Relaxed surfaces of Zr2Si3 (Pmma)

Miller indices refer to the conventional cell with roughly a = 3.7 Å, b = 3.7 Å, c = 24.6 Å. A slab's termination, or an adsorbate's site, needn't be the most stable one. Unless it was free, the lattice is the bulk crystal's, which may come from another functional.

A (001) slab (12 Si and 8 Zr atoms), relaxed in r2SCAN:
20
Lattice="3.6965 0 0 0 3.7305 0 0 0 38.2771" pbc="T T F"
Si 2.772 0 7.8
Zr 0.924 1.865 8.307
Si 0.924 0 10.432
Si 2.772 1.865 10.438
Zr 2.772 0 12.567
Si 0.924 1.865 13.381
Si 2.772 1.865 14.922
Zr 0.924 0 15.584
Zr 2.772 1.865 17.689
Si 0.924 0 18.355
Si 2.772 0 19.922
Zr 0.924 1.865 20.588
Zr 2.772 0 22.693
Si 0.924 1.865 23.355
Si 2.772 1.865 24.896
Zr 0.924 0 25.71
Si 2.772 0 27.846
Si 0.924 1.865 27.84
Zr 2.772 1.865 29.97
Si 0.924 0 30.477

A (112) slab (48 Si and 32 Zr atoms), relaxed in r2SCAN with the first 34 atoms held:
80
Lattice="5.2517 0 0 -0.0481 25.3703 0 0 0 25.2755" pbc="T T F"
Si 0.723 16.277 10.741
Zr 3.348 17.086 10.912
Si 2.048 11.141 10.997
Si 4.649 23.816 10.994
Zr 4.673 11.794 11.135
Si 3.372 5.977 11.246
Zr 2.023 24.581 11.156
Zr 0.747 6.627 11.383
Zr 2.048 13.851 11.57
Si 4.673 14.502 11.708
Zr 3.372 8.685 11.819
Zr 0.723 21.268 11.797
Zr 4.697 3.392 12.041
Si 0.747 9.338 11.957
Si 3.348 22.034 11.959
Si 2.072 4.201 12.212
Si 2.048 18.899 12.638
Si 4.673 18.898 12.638
Si 0.771 1.037 12.885
Si 3.396 1.037 12.884
Si 3.372 15.734 13.31
Zr 0.747 16.543 13.481
Si 4.697 10.598 13.565
Si 2.048 23.272 13.563
Zr 2.072 11.251 13.704
Zr 4.673 24.037 13.725
Si 0.771 5.434 13.815
Zr 3.396 6.084 13.952
Zr 4.697 13.308 14.139
Si 2.072 13.958 14.276
Zr 0.771 8.141 14.388
Zr 3.372 20.725 14.366
Si 3.396 8.794 14.526
Si 0.747 21.49 14.528
Si 3.373 16.648 7.885
Si 3.248 1.994 8.02
Si 0.59 2.196 8.069
Si 4.686 11.735 8.306
Si 3.377 18.955 8.279
Si 2.031 24.36 8.277
Zr 0.717 17.623 8.504
Si 0.748 6.566 8.561
Zr 2.012 12.346 8.641
Zr 4.63 25.146 8.667
Zr 3.34 7.168 8.892
Si 1.961 15.048 8.942
Zr 4.621 14.422 9.038
Si 3.324 9.908 9.112
Si 0.668 22.669 9.231
Zr 0.696 9.28 9.275
Zr 3.304 21.821 9.309
Si 4.645 4.743 9.356
Zr 2.031 3.999 9.502
Si 1.954 19.442 10.202
Si 4.745 19.466 10.205
Si 0.766 1.567 10.4
Si 3.378 1.591 10.39
Zr 2.1 2.904 14.591
Si 4.697 3.715 14.772
Si 1.981 18.343 15.102
Si 4.75 18.355 15.078
Si 0.811 0.516 15.422
Si 3.409 0.516 15.446
Zr 3.428 15.958 15.96
Si 0.789 15.121 16.066
Zr 2.116 23.474 16.149
Zr 4.733 10.667 16.25
Si 4.778 22.725 16.255
Si 2.107 10.026 16.412
Zr 0.802 5.518 16.481
Si 3.439 4.883 16.641
Zr 2.109 12.761 16.621
Zr 0.738 20.182 16.781
Zr 3.415 7.605 16.9
Zr 4.708 2.379 17.014
Si 4.679 13.368 16.968
Si 3.349 18.904 17.023
Si 0.742 8.212 17.217
Si 2.07 3.133 17.435
Si 3.332 21.23 17.377

A (100) slab (36 Si and 24 Zr atoms), relaxed in r2SCAN:
60
Lattice="3.7305 0 0 0 24.8209 0 0 0 24.2411" pbc="T T F"
Si 0 12.962 7.336
Si 1.865 17.863 7.334
Si 0 0.577 7.435
Si 1.865 8.026 7.444
Zr 0 15.901 7.538
Zr 1.865 10.896 7.557
Si 0 21.238 7.637
Zr 1.865 23.344 7.611
Si 1.865 3.807 7.728
Zr 0 5.902 7.668
Zr 1.865 13.774 9.249
Zr 0 18.92 9.185
Si 1.865 21.126 9.241
Zr 1.865 1.544 9.33
Si 0 11.594 9.308
Si 1.865 16.56 9.287
Si 0 3.738 9.365
Si 1.865 6.676 9.42
Zr 0 8.847 9.368
Si 0 24.076 9.381
Zr 0 15.936 11.124
Si 1.865 18.142 11.088
Si 0 0.784 11.201
Zr 1.865 10.973 11.198
Si 0 13.164 11.164
Si 0 21.098 11.178
Zr 1.865 23.271 11.202
Si 1.865 3.724 11.281
Zr 0 5.873 11.296
Si 1.865 8.196 11.258
Zr 0 18.948 12.945
Zr 1.865 1.55 13.039
Zr 1.865 13.848 13.043
Si 1.865 16.625 12.983
Si 1.865 21.097 12.961
Si 0 24.037 13.04
Si 0 3.723 13.064
Zr 0 8.885 13.117
Si 0 11.657 13.077
Si 1.865 6.678 13.153
Si 1.865 18.145 14.821
Si 0 0.745 14.861
Si 0 13.227 14.933
Zr 0 15.974 14.873
Si 0 21.083 14.876
Zr 1.865 23.277 14.912
Si 1.865 3.695 15
Si 1.865 8.261 14.955
Zr 1.865 11.047 14.992
Zr 0 5.901 15.057
Si 1.865 21.014 16.513
Zr 1.865 1.477 16.63
Si 0 3.583 16.604
Zr 0 18.919 16.573
Zr 0 8.92 16.703
Zr 1.865 13.925 16.684
Si 1.865 16.795 16.797
Si 0 24.244 16.806
Si 1.865 6.958 16.907
Si 0 11.859 16.905

A (102) slab (36 Si and 24 Zr atoms), relaxed in r2SCAN:
60
Lattice="3.7305 0 0 0 25.8985 0 0 0 27.1423" pbc="T T F"
Si 1.865 5.843 7.54
Zr 0 7.653 8.26
Si 1.865 2.159 8.648
Si 0 10.499 8.811
Si 0 23.605 8.93
Zr 0 4.332 9.08
Zr 1.865 12.447 9.548
Zr 1.865 25.531 9.69
Si 1.865 6.524 9.778
Si 0 19.896 9.968
Si 0 1.734 10.209
Si 1.865 15.254 10.181
Zr 1.865 9.22 10.456
Zr 1.865 22.091 10.463
Zr 0 17.359 10.984
Si 1.865 4.488 11.087
Si 0 11.318 11.068
Si 0 24.186 11.173
Si 1.865 19.441 11.499
Zr 0 6.645 11.704
Zr 0 13.962 11.826
Si 1.865 1.185 12.07
Si 1.865 16.014 12.422
Si 0 9.306 12.457
Si 0 22.206 12.465
Zr 0 3.254 12.687
Zr 1.865 11.424 13.049
Zr 1.865 24.507 13.127
Si 1.865 5.482 13.309
Si 0 18.881 13.366
Si 0 0.686 13.776
Si 1.865 14.086 13.833
Zr 1.865 20.958 14.015
Zr 1.865 8.144 14.094
Zr 0 16.313 14.456
Si 1.865 3.553 14.72
Si 0 10.262 14.686
Si 0 23.26 14.677
Si 1.865 18.382 15.073
Zr 0 5.606 15.316
Zr 0 12.923 15.438
Si 1.865 0.127 15.644
Si 0 21.28 15.969
Si 0 8.249 16.074
Si 1.865 15.079 16.055
Zr 0 2.208 16.158
Zr 1.865 10.348 16.686
Zr 1.865 23.375 16.679
Si 0 17.833 16.934
Si 1.865 4.314 16.962
Si 0 25.57 17.174
Si 1.865 13.044 17.364
Zr 1.865 19.935 17.452
Zr 1.865 7.12 17.594
Zr 0 15.236 18.062
Si 0 21.861 18.212
Si 0 9.068 18.331
Si 1.865 17.409 18.494
Zr 0 11.914 18.882
Si 1.865 13.725 19.602

A (111) slab (48 Si and 32 Zr atoms), relaxed in r2SCAN:
80
Lattice="5.2517 0 0 2.6018 24.9594 0 0 0 25.0265" pbc="T T F"
Si 5.987 7.92 7.419
Zr 3.304 8.603 7.702
Si 3.366 11.33 7.723
Si 1.982 0.302 7.939
Zr 5.942 10.619 7.866
Si 4.703 20.868 7.897
Si 7.35 21.065 7.916
Zr 4.626 1.089 8.267
Si 5.954 17.877 8.413
Si 4.601 6.299 8.497
Zr 1.982 5.567 8.712
Zr 3.325 18.721 8.707
Si 3.243 23.52 8.836
Si 1.994 12.838 9.016
Zr 5.88 22.952 9.163
Zr 4.619 13.363 9.366
Si 4.6 16.183 9.37
Si 0.702 3.179 9.618
Si 3.306 3.193 9.574
Zr 1.982 15.584 9.586
Si 3.351 7.647 10.193
Zr 5.957 8.34 10.214
Si 7.264 20.643 10.31
Si 4.633 20.651 10.314
Zr 3.335 10.422 10.403
Si 5.981 11.11 10.48
Si 4.694 0.022 10.632
Zr 2.032 0.873 10.72
Si 3.353 17.511 11.117
Zr 4.644 5.213 11.171
Zr 5.955 18.369 11.238
Si 2.016 6.004 11.308
Zr 3.333 22.668 11.71
Si 5.945 23.413 11.801
Si 4.648 12.492 11.922
Zr 2.027 13.152 11.952
Si 0.709 2.914 12.145
Si 3.335 2.93 12.146
Zr 4.653 15.243 12.14
Si 2.023 15.899 12.25
Si 5.975 7.403 12.777
Zr 3.345 8.059 12.887
Si 4.662 20.372 12.881
Si 7.289 20.388 12.882
Zr 5.971 10.15 13.074
Si 3.35 10.81 13.105
Si 4.655 24.848 13.226
Zr 4.665 0.634 13.317
Si 5.982 17.298 13.719
Zr 2.042 4.933 13.788
Si 4.645 5.791 13.91
Zr 3.354 18.089 13.856
Zr 5.966 22.429 14.307
Si 3.303 23.28 14.394
Si 2.017 12.192 14.547
Zr 4.662 12.881 14.624
Si 0.734 2.659 14.716
Si 3.364 2.651 14.712
Zr 2.041 14.962 14.812
Si 4.647 15.655 14.833
Zr 6.015 7.718 15.441
Si 7.295 20.123 15.408
Si 4.692 20.109 15.452
Si 3.398 7.119 15.656
Zr 3.378 9.939 15.661
Zr 2.118 0.35 15.863
Si 6.004 10.464 16.01
Si 7.356 24.741 16.191
Zr 4.673 4.581 16.319
Zr 6.016 17.735 16.314
Si 3.396 17.003 16.53
Si 2.044 5.425 16.614
Zr 3.372 22.213 16.759
Si 0.648 2.237 17.11
Si 3.295 2.434 17.129
Si 6.016 23 17.088
Zr 2.056 12.683 17.16
Si 4.632 11.972 17.303
Zr 4.693 14.699 17.325
Si 2.011 15.382 17.608

A (110) slab (48 Si and 32 Zr atoms), relaxed in r2SCAN:
80
Lattice="5.2517 0 0 0 24.8209 0 0 0 24.19" pbc="T T F"
Si 0.704 8.137 7.414
Si 3.358 11.54 7.369
Si 0.717 18.095 7.366
Si 3.299 24.186 7.426
Zr 3.292 8.82 7.63
Zr 0.682 10.856 7.587
Zr 3.332 18.954 7.641
Zr 0.673 23.349 7.682
Si 0.662 3.725 7.848
Si 3.28 3.742 7.862
Si 1.984 13.183 8.496
Si 4.6 16.539 8.489
Si 1.943 0.921 8.554
Si 4.598 6.551 8.606
Zr 4.61 13.742 8.777
Zr 1.983 15.97 8.772
Si 4.621 21.136 8.769
Si 2.005 21.15 8.803
Zr 4.579 1.579 8.859
Zr 1.981 5.885 8.886
Zr 3.331 10.948 10.134
Si 0.723 11.639 10.133
Si 3.343 18.072 10.087
Zr 0.69 18.935 10.087
Zr 3.327 23.323 10.132
Si 0.731 24.161 10.15
Si 3.369 8.151 10.198
Zr 0.714 8.857 10.162
Si 0.7 3.721 10.278
Si 3.338 3.723 10.281
Zr 4.65 15.939 11.346
Si 2.015 21.121 11.33
Si 4.64 21.111 11.327
Zr 2.031 1.558 11.448
Si 4.646 13.183 11.415
Zr 2.024 13.838 11.373
Si 2.01 16.599 11.384
Si 4.637 0.796 11.454
Zr 4.665 5.867 11.482
Si 2.026 6.663 11.497
Si 0.72 18.157 12.693
Zr 3.333 18.953 12.708
Zr 0.715 23.263 12.742
Si 3.361 24.025 12.736
Si 0.736 8.222 12.806
Zr 3.348 8.882 12.844
Zr 0.722 10.983 12.817
Si 3.352 11.638 12.775
Si 0.731 3.7 12.86
Si 3.358 3.71 12.863
Si 2.046 21.099 13.912
Si 4.659 21.098 13.909
Si 2.015 0.66 14.04
Zr 2.032 15.964 14.028
Si 4.629 16.67 13.992
Zr 4.671 1.498 14.058
Zr 2.056 5.886 14.103
Si 4.654 6.749 14.103
Si 2.023 13.182 14.057
Zr 4.667 13.873 14.056
Zr 0.765 18.936 15.304
Zr 3.419 23.242 15.331
Si 0.741 3.671 15.387
Si 3.377 3.685 15.421
Zr 0.763 8.851 15.418
Zr 3.387 11.079 15.413
Si 3.4 18.27 15.584
Si 0.803 23.899 15.636
Si 3.397 8.281 15.701
Si 0.762 11.638 15.694
Si 2.084 21.096 16.342
Si 4.718 21.079 16.328
Zr 2.073 1.472 16.508
Zr 4.666 5.867 16.549
Zr 2.064 13.965 16.603
Zr 4.705 16.001 16.56
Si 4.699 0.635 16.764
Si 2.029 6.725 16.824
Si 4.639 13.28 16.821
Si 2.042 16.684 16.776

A (101) slab (36 Si and 24 Zr atoms), relaxed in r2SCAN:
60
Lattice="3.7305 0 0 0 25.0946 0 0 0 25.8358" pbc="T T F"
Si 1.865 6.472 7.444
Zr 0 8.362 7.924
Si 0 20.738 8.005
Si 0 11.267 8.103
Zr 1.865 22.852 8.253
Si 0 24.901 8.345
Zr 1.865 13.294 8.591
Si 1.865 16.164 8.855
Si 1.865 2.974 9.051
Zr 0 5.158 9.173
Zr 0 18.322 9.372
Si 1.865 7.446 9.572
Si 1.865 20.44 9.582
Zr 1.865 10.211 9.899
Si 0 23.339 10.106
Si 0 12.371 10.239
Zr 1.865 0.547 10.337
Si 0 2.726 10.652
Zr 0 15.092 10.657
Si 1.865 17.214 10.987
Si 1.865 5.611 11.135
Zr 0 7.821 11.465
Si 0 20.168 11.508
Zr 1.865 22.324 11.823
Si 0 10.563 11.874
Si 0 24.628 12.097
Zr 1.865 12.741 12.189
Si 1.865 2.447 12.566
Si 1.865 15.486 12.627
Zr 0 4.581 12.87
Zr 0 17.791 12.966
Si 1.865 6.886 13.209
Si 1.865 19.925 13.269
Zr 1.865 9.631 13.646
Si 0 22.839 13.739
Zr 1.865 0.048 14.013
Si 0 11.809 13.962
Si 0 2.204 14.328
Zr 0 14.551 14.37
Si 1.865 16.761 14.701
Si 1.865 5.158 14.849
Zr 0 7.28 15.179
Si 0 19.646 15.183
Zr 1.865 21.825 15.499
Si 0 10.001 15.597
Si 0 24.128 15.73
Zr 1.865 12.161 15.936
Si 1.865 1.932 16.254
Si 1.865 14.926 16.263
Zr 0 4.05 16.464
Zr 0 17.214 16.663
Si 1.865 19.398 16.785
Si 1.865 6.208 16.981
Zr 1.865 9.078 17.245
Si 0 22.565 17.491
Zr 1.865 24.615 17.583
Si 0 11.105 17.733
Si 0 1.634 17.831
Zr 0 14.01 17.912
Si 1.865 15.9 18.392

A (103) slab (48 Si and 32 Zr atoms), relaxed in r2SCAN:
80
Lattice="3.7305 0 0 0 27.1855 0 0 0 28.1325" pbc="T T F"
Si 1.865 5.141 7.544
Zr 1.865 9.61 7.608
Si 0 24.137 7.904
Si 1.865 1.378 8.196
Si 0 11.54 8.229
Si 1.865 15.844 8.151
Zr 0 6.933 8.432
Si 0 20.345 8.468
Zr 0 3.48 8.879
Zr 1.865 25.936 8.928
Zr 0 17.713 9.187
Zr 1.865 22.446 9.218
Zr 0 14.256 9.448
Si 0 9.485 9.475
Si 0 0.76 9.691
Si 1.865 5.561 9.842
Si 1.865 19.698 9.936
Si 0 24.403 10.211
Zr 1.865 11.505 10.298
Si 1.865 16.178 10.454
Si 1.865 3.388 10.895
Zr 1.865 8.121 10.922
Si 0 22.235 11.191
Si 1.865 14.008 11.433
Si 1.865 27.173 11.456
Si 0 18.895 11.726
Zr 0 5.439 11.804
Si 0 10.165 11.791
Zr 1.865 24.463 12.199
Zr 0 1.95 12.332
Zr 0 16.193 12.46
Zr 1.865 20.852 12.626
Si 0 7.982 12.907
Zr 0 12.686 12.913
Si 0 26.437 13.088
Si 1.865 4.08 13.234
Si 1.865 18.154 13.352
Si 0 22.958 13.505
Zr 1.865 10.006 13.778
Si 1.865 14.67 13.772
Si 1.865 1.961 14.36
Zr 1.865 6.625 14.354
Si 0 20.858 14.627
Si 1.865 25.662 14.78
Si 1.865 12.551 14.899
Si 0 17.379 15.044
Zr 0 3.945 15.22
Si 0 8.648 15.226
Zr 1.865 22.964 15.507
Zr 0 0.438 15.673
Zr 0 14.681 15.801
Zr 1.865 19.353 15.934
Si 0 6.466 16.341
Zr 0 11.191 16.328
Si 0 24.921 16.407
Si 1.865 2.623 16.699
Si 1.865 16.643 16.676
Si 0 21.581 16.942
Zr 1.865 8.509 17.211
Si 1.865 13.243 17.238
Si 1.865 0.452 17.678
Zr 1.865 5.125 17.835
Si 0 19.414 17.921
Si 1.865 24.118 18.197
Si 1.865 11.07 18.29
Si 0 15.871 18.441
Zr 0 2.375 18.684
Si 0 7.146 18.658
Zr 1.865 21.37 18.914
Zr 0 26.103 18.946
Zr 1.865 17.88 19.204
Zr 0 13.15 19.254
Zr 0 9.697 19.7
Si 0 23.471 19.664
Si 0 5.091 19.903
Si 1.865 15.252 19.937
Si 1.865 0.787 19.982
Si 0 19.679 20.228
Zr 1.865 7.021 20.524
Si 1.865 11.489 20.588
